Relaxed structures: amorphous SiO2/HfO2 with an oxide layer of 50% Ti and 50% W

Each slab has the added oxide between SiO2 below and HfO2 above. Learned potentials melted, quenched and relaxed it. DFT then relaxed only its middle, for up to 12 steps.

A slab (Hf24O116Si24Ti4W4), relaxed in r2SCAN:
172
Lattice="10.5 0 0 0 10.5 0 0 0 30" pbc="T T F"
O 6.931 1.698 5.239
O 6.355 4.455 5.469
O 7.755 9.486 5.463
O 8.863 3.273 5.588
O 6.727 7.056 5.738
O 9.401 7.14 5.826
Si 7.271 3.165 5.883
Si 6.895 0.259 6.041
O 5.298 10.439 6.043
O 0.881 2.665 6.076
Si 8.002 7.991 6.125
O 4.234 6.1 6.153
Si 5.842 5.8 6.284
O 1.516 6.285 6.292
O 3.029 1.208 6.661
Si 10.006 3.238 6.725
O 3.01 3.944 6.683
Si 10.464 6.344 6.832
Si 2.876 5.554 6.877
Si 2.219 2.569 6.995
Si 4.367 0.51 7.246
O 10.113 4.796 7.171
O 7.133 3.147 7.496
O 7.339 0.576 7.599
O 8.03 8.326 7.71
O 6.109 5.636 7.871
O 9.803 2.257 8.044
O 5.075 1.674 8.149
O 4.183 9.731 8.209
O 10.271 7.116 8.256
Si 6.678 1.872 8.366
O 2.779 5.827 8.477
O 1.797 2.549 8.575
Si 8.895 7.682 8.914
O 5.784 7.866 9.102
Si 0.353 2.334 9.305
Si 6.413 6.398 9.266
O 8.009 6.489 9.546
Si 4.582 8.845 9.523
O 7.033 2.143 9.88
Si 2.666 6.368 9.981
O 9.277 8.802 9.994
O 3.39 7.844 10.06
O 10.268 3.542 10.221
O 0.541 1.079 10.332
O 5.852 5.712 10.606
O 1.164 6.513 10.584
O 5.167 9.818 10.692
O 3.35 5.108 10.783
Si 6.759 2.523 11.427
Si 4.788 4.922 11.513
Si 9.055 8.916 11.595
O 5.401 3.416 11.661
Si 9.671 3.603 11.738
O 7.454 8.993 11.838
Si 0.298 0.904 11.946
O 8.06 3.389 11.868
Si 0.425 6.432 12.031
Si 6.184 10.008 11.961
O 6.615 1.075 12.13
O 9.625 10.319 12.129
O 9.885 7.664 12.246
O 10.097 5.061 12.286
O 10.364 2.358 12.529
O 1.562 0.353 12.794
O 4.416 5.601 12.961
O 1.687 6.434 13.085
O 5.408 9.63 13.292
W 2.915 5.481 14.156
O 3.062 9.208 14.259
Si 1.972 10.427 14.31
O 1.649 4.25 14.601
Si 4.652 9.211 14.629
O 2.716 1.221 15.026
O 4.159 4.119 14.973
O 7.994 9.509 15.094
O 5.277 7.852 15.22
O 6.692 3.371 15.304
O 9.475 3.629 15.271
O 0.772 10.059 15.324
O 3.02 6.53 15.475
O 4.868 10.301 15.831
Ti 0.426 4.27 16.033
W 5.28 3.834 16.355
Ti 3.649 0.919 16.536
O 0.104 6.037 16.496
Hf 8.217 2.831 16.586
O 9.431 1.125 16.669
W 8.061 10.089 16.692
O 7.027 1.088 16.805
O 7.609 6.46 16.802
O 4.971 5.431 17.084
Hf 5.668 7.322 17.062
O 4.29 2.566 17.201
Hf 0.531 0.051 17.26
O 0.975 3.03 17.298
O 2.507 0.113 17.611
Ti 9.133 6.111 17.566
O 9.526 9.273 17.605
O 6.929 8.951 17.709
O 6.741 3.585 17.794
O 9.271 4.266 17.882
O 4.223 8.283 18.044
O 0.34 0.86 19.24
Hf 0.263 3.049 19.163
O 6.049 6.804 19.247
O 2.624 4.798 19.33
O 8.932 6.955 19.293
O 8.848 2.299 19.434
O 5.541 1.645 19.476
O 2.236 2.349 19.65
O 2.107 7.657 19.671
Ti 3.755 8.44 19.749
Hf 7.37 8.37 19.669
Hf 7.005 3.033 19.756
O 5.258 4.244 19.872
W 3.582 3.532 20.223
O 0.216 4.782 20.353
O 5.581 9.048 20.367
O 7.762 10.148 20.397
O 3.443 10.139 20.558
O 7.502 4.702 20.887
Hf 1.947 6.145 20.885
Hf 5.514 0.464 20.987
Hf 1.769 0.69 20.953
Hf 9.276 0.798 20.971
Hf 5.757 5.944 20.982
Hf 9.191 5.912 21.031
O 3.937 7.08 21.294
O 0.252 10.034 21.366
O 7.206 1.899 21.505
O 3.858 2.036 21.497
O 0.29 2.209 21.467
O 7.377 7.237 21.467
O 3.402 4.562 21.649
O 0.262 7.077 21.553
O 2.039 0.836 23.128
O 5.542 0.836 23.128
O 9.037 0.83 23.125
O 2.034 6.085 23.126
O 5.54 6.087 23.123
O 9.043 6.08 23.124
O 2.04 3.361 23.317
O 5.539 3.362 23.314
O 9.039 3.356 23.32
O 2.04 8.611 23.317
O 5.539 8.613 23.315
O 9.041 8.607 23.317
Hf 0.29 2.242 23.609
Hf 3.789 2.245 23.609
Hf 7.288 2.243 23.61
Hf 0.289 7.491 23.61
Hf 3.788 7.497 23.607
Hf 7.288 7.494 23.605
Hf 2.039 4.829 24.708
Hf 5.54 4.83 24.705
Hf 9.04 4.828 24.709
Hf 2.04 10.078 24.71
Hf 5.54 10.079 24.708
Hf 9.039 10.076 24.708
O 0.287 0.868 25.08
O 3.79 0.87 25.08
O 7.29 0.87 25.084
O 0.291 3.677 25.135
O 3.79 3.68 25.134
O 7.286 3.68 25.135
O 0.287 6.118 25.085
O 3.788 6.12 25.076
O 7.289 6.121 25.076
O 0.29 8.927 25.136
O 3.791 8.928 25.136
O 7.288 8.928 25.132

A slab (Hf24O116Si24Ti4W4), relaxed in r2SCAN:
172
Lattice="10.5 0 0 0 10.5 0 0 0 30" pbc="T T F"
O 0.493 5.216 5.289
O 2.573 7.153 5.476
O 10.473 7.84 5.731
O 10.097 2.412 5.892
Si 1.056 6.641 5.914
O 5.292 7.533 5.996
O 3.752 9.564 6.029
O 7.954 8.522 6.142
Si 0.107 3.94 6.281
Si 3.743 7.962 6.329
O 7.368 5.939 6.356
O 5.491 1.182 6.495
Si 6.806 7.455 6.612
O 10.063 10.273 6.619
Si 9.496 8.738 6.684
O 2.925 1.389 6.768
Si 4.159 0.345 6.921
O 8.011 1.134 7.029
Si 9.605 1.288 7
O 1.523 3.655 6.985
O 6.892 3.44 7.149
O 9.396 4.462 7.218
Si 6.64 1.864 7.426
Si 7.82 4.749 7.382
O 1.114 6.364 7.506
Si 2.595 2.684 7.658
O 3.295 7.754 7.893
O 3.906 3.559 7.977
O 6.683 7.696 8.224
O 9.544 8.254 8.245
O 5.128 5.672 8.445
O 10.08 1.79 8.494
O 4.412 10.347 8.457
Si 2.109 6.927 8.638
O 7.615 5.301 8.9
O 6.284 1.548 8.992
O 2.072 2.208 9.094
Si 4.027 4.717 9.098
Si 6.416 6.373 9.108
O 0.865 10.208 9.182
O 2.697 5.599 9.323
Si 0.76 1.307 9.446
Si 0.101 8.798 9.432
Si 5.244 0.515 9.715
O 1.292 7.752 9.701
O 6.11 9.876 10.54
O 4.385 4.206 10.558
O 4.237 1.315 10.704
O 6.178 6.543 10.726
O 0.164 1.666 10.868
O 9.895 8.84 10.864
O 7.857 7.947 11.855
Si 6.789 9.246 11.867
Si 3.81 4.569 12.032
O 2.237 5.048 12.017
Si 9.496 7.92 12.128
O 10.249 6.441 12.207
Si 3.772 1.641 12.253
Si 0.57 2.055 12.36
Si 5.981 6.689 12.377
O 2.14 1.704 12.477
O 2.485 9.21 12.479
O 0.16 3.641 12.588
O 4.619 5.827 12.636
O 5.595 8.344 12.639
O 7.672 10.41 12.576
Si 0.753 5.16 12.672
O 4.149 3.158 12.762
O 4.529 0.486 13.071
O 10.102 1.097 13.253
O 9.666 8.911 13.435
Si 9.02 10.431 13.504
O 6.929 6.165 13.632
Ti 3.644 9.408 13.59
O 0.995 5.475 14.248
O 3.251 7.508 14.594
O 2.89 0.036 15.019
O 8.426 0.289 14.983
O 3.153 4.509 15.185
W 2.163 6.393 15.373
Ti 6.803 6.104 15.525
O 4.898 2.268 15.805
O 5.828 7.525 15.785
O 0.786 7.46 15.856
O 5.66 4.775 16.221
O 5.408 10.26 16.259
Ti 3.708 0.609 16.426
O 0.07 1.066 16.492
W 4.148 3.715 16.464
W 8.942 0.674 16.715
O 8.269 6.274 16.667
O 2.809 2.32 17.022
O 2.739 6.088 17.048
Ti 5.081 8.707 17.016
O 8.008 2.143 17.249
O 3.305 9.21 17.163
O 8.688 9.363 17.215
Hf 9.899 7.536 17.327
O 3.946 4.081 18.406
O 0.332 6.26 18.534
O 0.531 8.676 18.621
O 5.839 8.9 18.646
O 3.854 0.611 18.711
O 5.904 6.456 18.722
O 9.089 0.71 18.857
O 6.606 3.766 18.884
O 8.984 3.908 18.897
O 1.35 0.668 18.95
O 6.695 0.804 19.034
O 1.379 3.917 19.002
O 8.558 7.559 19.028
Hf 2.564 2.266 19.147
Hf 2.446 5.678 19.075
Hf 7.687 5.67 19.13
Hf 2.507 9.42 19.105
O 3.246 7.524 19.192
W 7.871 2.364 19.333
Hf 7.795 9.472 19.279
Hf 5.03 7.48 20.281
Hf 5.133 0.48 20.374
Hf 5.192 4.094 20.388
Hf 10.428 4.149 20.414
Hf 10.343 7.536 20.37
Hf 0.023 0.483 20.451
O 4.089 2.356 20.535
O 3.931 5.612 20.564
O 9.197 5.775 20.644
O 3.978 9.38 20.614
O 9.183 2.281 20.672
O 9.239 9.355 20.688
O 1.267 5.862 20.838
O 1.258 2.265 20.887
O 6.675 2.381 20.86
O 6.572 5.688 20.903
O 1.297 9.297 20.892
O 6.547 9.295 20.897
O 0.149 0.543 22.524
O 5.399 0.546 22.528
O 0.151 4.044 22.52
O 5.399 4.049 22.531
O 0.148 7.543 22.521
O 5.398 7.545 22.531
O 2.679 0.542 22.728
O 7.929 0.542 22.715
O 2.68 4.041 22.725
O 7.929 4.042 22.716
O 2.679 7.544 22.726
O 7.926 7.54 22.723
Hf 1.566 2.292 23.01
Hf 6.814 2.291 23.006
Hf 1.567 5.792 23.006
Hf 6.812 5.79 23.014
Hf 1.565 9.291 23.009
Hf 6.814 9.292 23.008
Hf 4.153 0.542 24.116
Hf 9.4 0.54 24.107
Hf 4.152 4.042 24.117
Hf 9.402 4.039 24.105
Hf 4.152 7.542 24.118
Hf 9.403 7.538 24.107
O 0.197 2.295 24.48
O 3.006 2.292 24.542
O 5.449 2.295 24.483
O 8.256 2.289 24.529
O 0.198 5.789 24.478
O 3.006 5.793 24.537
O 5.449 5.793 24.492
O 8.256 5.788 24.535
O 0.198 9.288 24.481
O 3.007 9.293 24.541
O 5.451 9.294 24.487
O 8.257 9.293 24.53

A slab (Hf24O116Si24Ti4W4), relaxed in r2SCAN:
172
Lattice="10.5 0 0 0 10.5 0 0 0 30" pbc="T T F"
O 1.396 0.926 5.325
O 4.021 1.155 5.367
O 2.792 8.955 5.372
O 6.609 2.054 5.521
O 0.823 3.657 5.631
Si 2.76 0.124 5.786
O 9.337 1.757 5.773
O 4.261 6.503 5.822
O 4.731 3.863 5.896
Si 0.438 2.083 6.016
Si 5.057 2.26 6.053
O 1.676 6.366 6.22
Si 2.963 7.455 6.203
O 9.622 5.495 6.432
Si 7.914 2.068 6.526
Si 0.707 5.04 6.569
Si 5.08 5.308 6.621
O 6.716 5.609 6.633
O 8.079 3.522 7.23
Si 8.201 5.135 7.202
O 2.84 0.066 7.405
O 0.707 1.94 7.598
O 7.493 1.018 7.717
O 5.08 1.998 7.666
O 3.342 8.028 7.68
O 5.368 9.921 7.98
O 1.086 4.467 8.082
O 4.499 5.243 8.15
Si 3.788 9.513 8.173
Si 6.01 0.874 8.396
O 8.447 5.785 8.659
Si 0.792 3.009 8.8
O 6.141 7.325 9.044
Si 5.063 6.101 9.403
O 2.102 2.494 9.602
Si 7.396 6.439 9.718
O 3.481 9.544 9.788
O 10.15 3.054 9.945
O 5.959 1.105 9.96
O 6.281 5.316 10.217
O 3.719 6.423 10.255
O 8.269 1.462 10.619
O 8.32 7.167 10.822
Si 2.898 2.537 10.989
O 3.715 3.912 10.993
O 3.878 1.278 11.144
Si 6.796 1.606 11.238
Si 9.546 2.209 11.208
Si 3.51 10.193 11.265
Si 3.289 5.393 11.423
O 10.399 1 11.824
O 6.618 3.139 11.774
O 1.762 5.406 11.973
O 2.068 10.201 12.022
O 1.949 2.413 12.303
O 4.547 9.55 12.336
O 9.117 3.177 12.449
Si 8.696 6.831 12.372
O 6.593 0.677 12.54
O 4.286 5.78 12.622
Si 1.266 0.963 12.661
O 7.955 5.431 12.65
O 10.298 6.852 12.69
Si 7.67 3.855 12.803
Si 1.023 5.983 13.323
O 8.011 7.939 13.316
Ti 5.395 10.469 13.694
O 2.359 6.591 14.133
O 1.101 0.865 14.252
O 7.07 3.684 14.296
O 5.693 7.03 14.273
W 4.163 6.041 14.442
O 4.998 1.709 14.491
O 0.32 5.068 14.456
Si 7.033 7.944 14.596
O 6.542 9.482 14.75
O 4.391 4.371 14.898
O 3.811 9.805 14.986
W 5.956 2.804 15.615
O 7.287 1.619 15.846
O 7.702 7.262 15.869
Ti 0.986 1.421 15.982
O 0.931 3.206 16.146
Si 0.351 4.72 16.07
O 4.064 6.678 16.227
O 9.999 0.708 16.578
W 3.552 9.811 16.728
O 6.304 4.401 16.785
O 9.4 4.784 16.781
O 1.487 5.694 16.753
O 2.552 0.866 16.852
O 5.141 2.349 17.179
O 2.349 8.536 17.165
O 5.181 9.214 17.185
Hf 8.137 0.464 17.261
Hf 7.684 5.891 17.294
Ti 2.928 6.448 17.544
O 8.811 9.07 17.806
O 6.267 6.749 18.514
O 8.289 1.883 18.575
O 3.686 5.102 18.648
O 6.814 10.427 18.736
Hf 5.423 3.76 18.793
O 8.834 6.598 18.843
O 0.546 2.263 19.049
O 0.57 7.529 19.004
O 3.718 7.578 18.984
O 3.704 10.201 18.977
O 7.444 4.454 19.056
O 3.619 2.659 19.197
O 0.548 4.659 19.174
Hf 5.683 8.729 19.224
O 0.373 9.91 19.223
Hf 9.299 3.556 19.365
W 9.404 8.533 19.43
Hf 2.129 8.826 19.539
Ti 1.998 3.38 19.675
O 7.543 8.357 19.974
O 5.808 2.199 20.166
Hf 7.362 0.956 20.428
Hf 7.348 6.292 20.421
Hf 3.946 1.061 20.506
Hf 0.323 0.955 20.581
Hf 0.44 6.126 20.568
Hf 3.947 6.22 20.579
O 5.523 4.848 20.748
O 9.095 10.089 20.807
O 9.129 2.169 20.868
O 2.159 7.349 20.928
O 5.502 7.427 20.894
O 2.072 2.119 21.011
O 2.232 4.782 20.997
O 9.153 4.878 20.979
O 9.465 7.476 21.032
O 2.184 10.155 21.037
O 5.582 10.205 20.955
O 0.389 0.729 22.649
O 0.393 5.98 22.648
O 3.897 5.978 22.65
O 7.391 5.979 22.65
O 3.899 0.729 22.651
O 7.388 0.729 22.651
O 0.393 3.449 22.838
O 3.895 3.448 22.84
O 7.397 3.449 22.842
O 3.893 8.699 22.849
O 0.389 8.7 22.852
O 7.387 8.698 22.85
Hf 2.145 4.563 23.127
Hf 5.645 4.566 23.127
Hf 9.145 4.564 23.128
Hf 2.141 9.811 23.133
Hf 5.641 9.816 23.138
Hf 9.137 9.812 23.135
Hf 0.391 1.976 24.232
Hf 3.893 1.977 24.233
Hf 7.393 1.978 24.235
Hf 0.39 7.223 24.238
Hf 3.891 7.224 24.238
Hf 7.387 7.223 24.239
O 2.141 0.677 24.605
O 5.641 0.681 24.614
O 9.138 0.678 24.608
O 2.141 5.924 24.604
O 5.642 5.926 24.608
O 9.141 5.926 24.606
O 2.142 3.119 24.651
O 5.644 3.123 24.653
O 9.146 3.121 24.657
O 2.141 8.367 24.661
O 5.638 8.37 24.667
O 9.137 8.367 24.662

A slab (Hf24O116Si24Ti4W4), relaxed in r2SCAN:
172
Lattice="10.5 0 0 0 10.5 0 0 0 30" pbc="T T F"
O 1.267 0.123 5.438
O 0.49 7.967 5.542
O 6.557 0.323 5.632
O 2.345 2.781 5.61
O 3.813 0.568 5.75
O 9.202 10.196 5.678
O 9.549 5.747 5.93
O 5.148 8.707 6.039
Si 0.176 9.542 6.01
Si 2.338 1.19 6.067
O 1.743 5.409 6.095
O 7.135 4.186 6.256
O 4.388 4.452 6.323
Si 0.481 6.482 6.328
Si 5.132 10.328 6.295
O 7.004 6.656 6.351
Si 2.765 4.144 6.465
Si 8.097 5.47 6.631
Si 7.849 10.387 6.563
Si 6.256 7.944 6.97
Si 5.749 4.013 7.146
O 7.51 8.94 7.234
O 0.181 9.492 7.624
O 1.971 1.234 7.651
O 5.652 2.505 7.7
O 7.8 0.941 7.824
O 5.297 0.058 7.921
O 0.517 6.892 7.902
O 2.685 3.723 8.035
O 8.501 5.274 8.207
O 5.387 7.601 8.3
Si 6.307 1.23 8.472
O 5.978 4.854 8.537
Si 0.326 8.301 8.692
Si 2.272 2.344 8.78
Si 7.35 5.171 9.361
O 9.395 8.316 9.447
O 0.978 2.788 9.666
Si 5.927 7.712 9.821
O 1.445 8.467 9.829
O 3.308 1.729 9.877
O 6.847 9.03 9.953
O 6.425 1.405 10.06
O 6.981 6.525 10.14
O 7.909 4.166 10.47
Si 8.375 8.991 10.474
O 8.606 0.063 10.804
O 4.781 7.792 10.936
Si 7.357 0.959 11.326
Si 1.063 3.03 11.269
O 2.845 10.001 11.309
Si 3.017 1.088 11.357
Si 1.694 8.888 11.375
O 2.248 4.041 11.729
O 10.179 3.616 11.763
O 1.578 1.631 11.913
Si 8.575 3.667 11.851
O 8.489 8.168 11.865
O 7.991 2.204 12.09
O 4.482 5.286 12.093
O 2.324 7.664 12.236
O 0.334 9.344 12.156
O 4.243 1.475 12.307
Ti 4.083 7.031 12.408
O 6.489 0.247 12.495
Si 3.289 4.493 12.863
Si 9.654 8.485 12.923
O 8.221 4.522 13.151
Si 5.248 0.794 13.391
O 10.382 7.153 13.425
O 2.632 5.707 13.721
O 3.805 3.473 13.966
O 4.761 7.479 14.035
O 4.563 10.049 14.106
O 8.881 9.241 14.165
Ti 1.453 6.94 14.308
O 5.639 1.848 14.574
O 6.202 4.327 14.941
O 9.537 3.162 15.015
W 8.012 4.615 15.05
O 8.195 6.314 15.023
O 2.477 8.337 15.022
Si 4.953 3.244 15.095
W 4.41 8.678 15.453
O 0.731 6.039 15.703
O 6.472 8.905 15.686
O 0.866 0.765 15.863
W 8.279 8.953 15.919
O 10.481 8.716 16.1
W 0.177 2.4 16.245
O 1.492 3.472 16.39
O 4.345 3.43 16.543
O 3.503 10.009 16.48
Ti 1.633 9.6 16.652
O 8.209 4.269 16.825
O 4.428 7.551 16.817
O 8.432 10.461 16.795
Ti 0.199 7.069 17.064
O 8.557 7.606 17.1
O 1.784 7.779 17.607
O 9.934 2.312 17.893
Hf 3.735 3.757 18.446
O 1.612 10.113 18.386
O 4.823 5.545 18.506
O 10.099 6.043 18.511
O 4.786 1.889 18.619
O 7.519 2.101 18.817
O 2.262 2.276 18.85
O 2.317 5.381 18.792
Hf 3.535 7.11 18.771
Hf 8.494 3.891 18.864
O 7.195 9.119 18.916
O 9.759 9.086 18.865
Hf 8.491 0.273 19.049
O 7.517 5.665 18.978
O 4.199 9.116 18.965
Hf 3.435 0.481 19.137
Hf 8.556 7.44 19.302
O 10.108 3.895 20.04
O 10.072 0.649 20.243
Hf 0.88 5.652 20.227
Hf 6.01 2.091 20.284
Hf 0.886 2.272 20.303
O 4.804 3.788 20.273
Hf 5.947 5.532 20.269
Hf 0.716 9.187 20.258
O 4.779 7.214 20.433
O 2.076 7.517 20.44
Hf 5.768 9.066 20.354
O 4.811 0.408 20.66
O 7.351 0.375 20.748
O 7.341 3.831 20.706
O 10.065 7.379 20.666
O 2.093 0.372 20.76
O 7.241 7.417 20.83
O 1.967 3.942 20.879
O 0.918 2.15 22.415
O 6.165 2.156 22.42
O 6.162 5.65 22.405
O 0.91 5.654 22.419
O 0.911 9.144 22.42
O 6.165 9.145 22.413
O 3.442 2.148 22.614
O 8.691 2.152 22.608
O 3.436 5.649 22.607
O 8.689 5.652 22.617
O 3.439 9.148 22.608
O 8.69 9.153 22.621
Hf 2.327 0.398 22.899
Hf 7.578 0.402 22.904
Hf 2.326 3.899 22.898
Hf 7.575 3.902 22.898
Hf 2.321 7.399 22.902
Hf 7.577 7.401 22.899
Hf 4.911 2.149 24.003
Hf 10.162 2.152 23.997
Hf 4.912 5.649 23.99
Hf 10.16 5.651 24.006
Hf 4.911 9.146 23.996
Hf 10.163 9.15 24.007
O 0.956 0.401 24.37
O 3.764 0.397 24.427
O 6.204 0.399 24.371
O 9.015 0.408 24.432
O 0.955 3.902 24.37
O 3.764 3.9 24.424
O 6.205 3.906 24.371
O 9.013 3.899 24.427
O 0.954 7.401 24.38
O 3.764 7.399 24.423
O 6.204 7.396 24.366
O 9.012 7.402 24.432

A slab (Hf24O116Si24Ti4W4), relaxed in r2SCAN:
172
Lattice="10.5 0 0 0 10.5 0 0 0 30" pbc="T T F"
O 7.506 3.908 5.209
O 5.923 6.235 5.399
O 10.264 2.8 5.486
Si 8.931 3.667 5.995
O 4.933 3.802 6.042
Si 6.281 4.722 5.97
O 3.517 6.931 6.028
O 5.306 8.948 6.041
O 1.143 0.468 6.117
O 2.437 2.69 6.123
O 4.754 1.205 6.334
O 9.44 5.187 6.305
Si 5.055 7.336 6.264
Si 0.943 2.064 6.402
O 1.452 8.335 6.523
Si 3.985 2.627 6.671
O 1.377 5.684 6.847
Si 2.263 7.018 7.031
Si 4.836 10.209 6.999
Si 1.723 9.815 7.101
O 8.547 2.899 7.378
O 3.308 9.922 7.426
O 6.855 5.044 7.459
Si 10.419 5.594 7.526
O 5.298 7.05 7.851
O 0.447 2.175 7.971
O 3.798 2.827 8.276
O 10.167 6.987 8.303
O 5.816 10.239 8.305
Si 6.586 6.3 8.444
O 7.691 7.498 8.509
O 1.031 9.946 8.523
Si 9.658 3 8.556
O 2.628 7.058 8.611
O 10.247 4.505 8.709
Si 9.084 7.628 9.3
O 9.465 9.133 9.686
Si 3.485 2.946 9.834
O 4.045 9.072 9.888
Si 5.615 9.505 9.852
O 9.237 2.48 9.995
O 6.466 5.76 9.965
Si 2.893 7.931 9.962
Si 0.472 9.635 10.012
O 3.775 4.475 10.271
O 2.017 2.53 10.432
O 1.491 8.5 10.517
O 4.422 1.901 10.583
O 6.39 8.235 10.595
O 8.746 6.878 10.696
O 6.127 0.115 10.9
O 6.856 2.684 10.98
Si 7.13 6.841 11.005
O 3.306 6.894 11.094
O 0.34 0.123 11.285
Si 5.745 1.588 11.392
Si 8.406 2.634 11.368
Si 3.141 5.37 11.47
O 1.665 4.686 11.792
Si 1.76 3.043 11.965
O 8.78 4.001 12.166
O 8.72 1.338 12.284
O 7.12 6.26 12.516
Si 10.232 0.834 12.616
O 0.584 2.234 12.708
O 3.995 5.298 12.838
O 3.077 2.853 12.925
O 5.593 1.662 12.987
W 8.421 5.278 13.502
O 9.687 6.379 13.681
Si 3.532 4.136 13.846
O 10.183 10.496 14.02
Si 5.736 2.323 14.442
O 4.938 3.784 14.618
O 2.227 4.531 14.691
O 7.26 2.571 14.826
O 9.7 3.933 14.862
O 7.366 5.219 14.928
O 8.513 8.509 14.9
O 4.892 1.404 15.449
O 1.887 7.339 15.408
O 5.699 7.14 15.672
W 9.367 9.912 15.718
Ti 0.888 3.912 15.799
O 2.134 2.321 16.002
O 8.972 1.137 16.13
Ti 8.614 2.971 16.087
Ti 7.223 7.857 16.202
Hf 5.928 5.318 16.568
O 3.861 5.587 16.683
W 3.66 1.868 16.834
O 0.143 9.39 16.796
W 2.511 6.791 16.888
O 7.871 9.505 17.028
O 1.13 5.191 17.053
O 3.73 0.167 17.247
O 10.272 3.122 17.205
O 7.59 6.48 17.16
O 4.793 3.295 17.332
O 7.501 3.843 17.28
O 3.623 8.138 17.345
O 1.54 7.315 18.518
O 2.967 2.247 18.593
O 5.776 5.386 18.735
O 6.004 8.155 18.743
Hf 4.272 9.344 18.836
O 5.908 0.173 18.9
Hf 0.4 4.159 18.935
O 9.282 5.371 18.915
O 9.25 8.08 18.931
O 9.447 0.086 18.989
Hf 0.498 9.132 19.129
O 2.298 10.075 19.139
Ti 7.634 4.259 19.174
O 2.39 4.853 19.21
Hf 7.646 9.376 19.179
Hf 4.226 3.904 19.328
O 8.864 3.017 19.648
O 6.237 3.081 19.734
O 0.792 2.475 20.097
O 3.921 7.757 20.193
Hf 5.803 6.774 20.324
Hf 2.398 1.209 20.378
Hf 2.251 6.537 20.404
Hf 9.296 6.736 20.437
Hf 5.753 1.327 20.52
Hf 9.557 1.351 20.476
O 0.607 7.854 20.725
O 7.524 7.938 20.726
O 4.015 2.513 20.784
O 0.486 5.284 20.846
O 7.525 5.359 20.801
O 4.167 10.476 20.846
O 0.621 0.048 20.942
O 7.63 0.319 20.861
O 4.218 5.333 20.895
O 2.348 6.465 22.546
O 5.845 6.47 22.546
O 9.351 6.466 22.55
O 2.349 1.218 22.562
O 5.849 1.222 22.562
O 9.35 1.217 22.564
O 2.349 3.936 22.747
O 5.85 3.941 22.749
O 9.353 3.936 22.745
O 2.348 9.191 22.754
O 5.85 9.194 22.757
O 9.348 9.19 22.753
Hf 0.601 5.053 23.028
Hf 4.099 5.052 23.028
Hf 7.602 5.052 23.026
Hf 0.599 10.305 23.045
Hf 4.099 10.305 23.044
Hf 7.6 10.306 23.047
Hf 2.349 2.468 24.145
Hf 5.851 2.47 24.144
Hf 9.351 2.47 24.144
Hf 2.348 7.712 24.136
Hf 5.848 7.712 24.136
Hf 9.348 7.714 24.137
O 0.602 1.171 24.521
O 4.1 1.17 24.52
O 7.6 1.173 24.521
O 0.602 6.416 24.505
O 4.097 6.415 24.503
O 7.597 6.418 24.499
O 0.599 3.615 24.563
O 4.098 3.613 24.561
O 7.603 3.615 24.559
O 0.597 8.858 24.567
O 4.097 8.856 24.565
O 7.599 8.858 24.569
